Relaxed point defects in Y2NiSi3 (Fddd)

Each is one defect in a periodic cell, named by the atoms that it adds and removes. Nearby atoms may have rearranged, and its site needn't be the most stable one. Unless it was free, the lattice is the bulk crystal's, which may come from another functional.

One Y vacancy (Ni12Si36Y23), relaxed in PBEsol:
71
Lattice="0 -6.8256 8.01 -11.8297 6.8256 0 -23.6594 13.6512 -16.02" pbc="T T T"
Si -22.671 13.034 -14.025
Si -24.713 14.183 -14.018
Y -30.569 15.358 -12.06
Y -24.632 11.945 -12.016
Y -20.712 11.939 -11.983
Si -20.707 9.593 -10.02
Ni -24.636 9.674 -10.014
Si -26.556 10.757 -10.019
Si -22.729 10.788 -10.026
Si -18.672 10.771 -10.008
Si -30.621 13.132 -10.019
Si -26.578 13.105 -10
Ni -32.541 14.215 -10.014
Ni -24.675 14.201 -10.033
Si -28.594 14.304 -10.011
Y -22.674 8.532 -7.98
Y -18.731 8.534 -8.012
Y -14.792 8.53 -7.973
Y -28.588 11.945 -8.041
Y -24.652 11.935 -8.01
Y -20.704 11.938 -8.048
Y -32.525 11.955 -8.01
Si -14.772 6.194 -5.992
Ni -10.842 6.223 -6.003
Ni -18.727 6.252 -6.008
Si -20.633 7.362 -6.004
Si -16.816 7.356 -6.01
Si -28.531 9.708 -6.01
Si -24.714 9.702 -6.004
Si -20.634 9.707 -6.008
Ni -26.62 10.812 -6.008
Si -30.575 10.87 -5.992
Si -22.676 10.855 -6.015
Y -16.759 5.119 -4.004
Y -12.805 5.124 -3.973
Y -8.886 5.119 -4.006
Y -26.604 8.53 -3.99
Y -22.674 8.532 -4.031
Y -18.743 8.534 -3.99
Si -12.792 2.752 -1.959
Si -4.924 2.76 -2.001
Ni -16.751 2.854 -2.003
Ni -8.843 2.863 -2.023
Si -14.825 3.94 -2.011
Si -10.78 3.917 -1.952
Si -6.94 3.959 -1.99
Si -22.737 6.322 -1.952
Si -18.692 6.299 -2.011
Si -14.846 6.293 -1.998
Ni -16.767 7.384 -2.003
Si -20.725 7.486 -1.959
Y -6.895 1.708 0.037
Y -2.957 1.704 -0.002
Y -16.759 5.119 0.002
Y -12.813 5.126 -0.038
Si -6.914 -0.632 2.016
Ni -2.958 -0.576 2.004
Si -12.729 0.54 1.956
Si -8.955 0.539 1.958
Si -4.87 0.527 2.009
Si -16.818 2.886 2.009
Si -12.733 2.873 1.958
Si -8.958 2.872 1.956
Ni -18.73 3.989 2.004
Si -14.774 4.045 2.016
Ni -10.845 4.015 2.007
Y -4.929 -1.706 4.05
Y -14.779 1.706 3.96
Y -10.844 1.706 3.972
Si -10.789 -0.549 5.994
Si -12.811 0.645 6

One Ni vacancy (Ni11Si36Y24), relaxed in PBEsol:
71
Lattice="0 -6.8256 8.01 -11.8297 6.8256 0 -23.6594 13.6512 -16.02" pbc="T T T"
Si -22.674 13.005 -14.017
Si -24.703 14.184 -14.018
Y -30.575 15.347 -12.061
Y -24.646 11.938 -12.023
Y -20.702 11.938 -11.979
Si -20.706 9.593 -10.01
Ni -24.643 9.671 -10.012
Si -26.56 10.765 -10.023
Si -22.732 10.773 -10.022
Si -18.671 10.768 -10.022
Si -30.619 13.118 -10.012
Si -26.558 13.118 -10.013
Ni -32.533 14.215 -10.021
Ni -24.644 14.215 -10.004
Si -28.588 14.297 -10.012
Y -20.689 11.936 -8.059
Y -26.611 8.538 -8.003
Y -18.738 8.536 -8.009
Y -14.772 8.522 -7.964
Y -22.674 8.554 -7.961
Y -28.581 11.948 -8.045
Y -24.658 11.931 -8.012
Si -14.766 6.186 -6.004
Ni -18.73 6.261 -6.009
Si -12.685 7.312 -6.008
Si -20.644 7.358 -6.007
Si -16.815 7.355 -6.011
Si -28.53 9.707 -6.008
Si -24.683 9.723 -6.002
Si -20.664 9.723 -6.013
Ni -26.618 10.801 -6.01
Ni -18.73 10.801 -6.005
Si -30.56 10.883 -6.008
Si -22.674 10.982 -6.007
Y -14.771 8.522 -4.052
Y -22.673 8.554 -4.054
Y -16.75 5.122 -4.008
Y -12.829 5.11 -3.956
Y -8.86 5.106 -4.003
Y -26.609 8.536 -4.006
Y -18.736 8.538 -4.012
Ni -16.759 2.846 -2.002
Si -12.812 2.768 -2.005
Ni -8.875 2.846 -2.003
Si -4.929 2.764 -2.002
Si -14.846 3.943 -1.993
Si -10.785 3.947 -1.993
Si -6.958 3.94 -1.992
Si -22.733 6.296 -1.992
Si -18.672 6.296 -2.003
Si -14.845 6.296 -2.002
Ni -16.759 7.392 -2.002
Si -20.703 7.47 -2.019
Y -10.838 1.721 -0.001
Y -6.917 1.696 0.047
Y -16.767 5.122 0.003
Y -12.815 5.113 -0.036
Y -8.871 5.112 0.008
Si -6.921 -0.64 1.999
Ni -2.958 -0.565 2.004
Si -9.003 0.487 2.003
Si -4.872 0.53 2.006
Si -16.817 2.882 2.003
Si -12.757 2.861 2
Si -8.931 2.861 2.005
Ni -10.844 3.977 2.002
Si -14.788 4.058 2.003
Y -4.937 -1.704 4.04
Y -10.85 1.721 4.006
Si -10.785 -0.529 5.997
Si -12.814 0.644 6.024

One Si vacancy (Ni12Si35Y24), relaxed in PBEsol:
71
Lattice="0 -6.8256 8.01 -11.8297 6.8256 0 -23.6594 13.6512 -16.02" pbc="T T T"
Y -26.615 15.355 -16.016
Si -22.648 13.005 -14.017
Si -24.691 14.189 -14.02
Y -30.564 15.36 -12.053
Y -24.648 11.947 -12.024
Y -26.614 15.354 -12.021
Si -20.704 9.598 -9.996
Ni -24.637 9.673 -10
Si -26.554 10.766 -10.016
Si -22.729 10.775 -10.023
Si -18.676 10.771 -10.004
Si -30.618 13.124 -10.015
Si -26.555 13.119 -10.002
Ni -32.532 14.221 -10
Ni -24.643 14.218 -10.01
Si -28.588 14.298 -10.016
Y -22.669 8.54 -7.954
Y -18.729 8.529 -7.983
Y -14.789 8.529 -7.971
Y -28.591 11.937 -8.048
Y -24.626 11.934 -7.997
Y -32.529 11.969 -7.997
Si -14.783 6.169 -6.004
Ni -18.74 6.253 -6.003
Ni -10.85 6.25 -6.005
Si -16.817 7.335 -6.012
Si -20.643 7.435 -6.01
Si -12.757 7.354 -6.005
Si -28.536 9.699 -6.008
Si -24.687 9.73 -6.001
Si -16.832 9.684 -5.999
Ni -26.626 10.795 -6.015
Si -22.585 10.838 -6.012
Ni -18.732 10.802 -5.994
Si -30.56 10.88 -6.009
Y -22.663 8.537 -4.059
Y -20.7 5.133 -3.979
Y -16.758 5.106 -4.007
Y -12.799 5.113 -3.98
Y -18.731 8.525 -4.029
Y -14.789 8.527 -4.045
Ni -16.762 2.848 -1.989
Si -12.81 2.769 -2.016
Si -4.93 2.766 -2.004
Ni -8.871 2.851 -2.029
Si -14.844 3.941 -1.999
Si -10.78 3.947 -1.998
Si -6.964 3.944 -2.015
Si -22.73 6.3 -2.016
Si -18.675 6.299 -2.016
Si -14.845 6.292 -2.008
Ni -16.76 7.389 -1.998
Si -20.701 7.478 -1.998
Y -10.85 1.708 -0.003
Y -6.907 1.707 0.039
Y -20.712 5.141 -0.023
Y -16.773 5.115 0.002
Y -12.814 5.12 -0.031
Si -6.929 -0.646 2.002
Ni -2.953 -0.563 2
Si -8.947 0.544 2.005
Si -4.878 0.519 2.007
Si -12.77 2.877 1.998
Si -8.939 2.892 1.997
Ni -10.86 3.97 2.005
Si -14.802 4.059 2.003
Y -8.878 -1.696 3.981
Y -4.929 -1.705 4.048
Y -10.853 1.712 4.003
Si -10.784 -0.529 6.005
Si -12.816 0.645 6.012
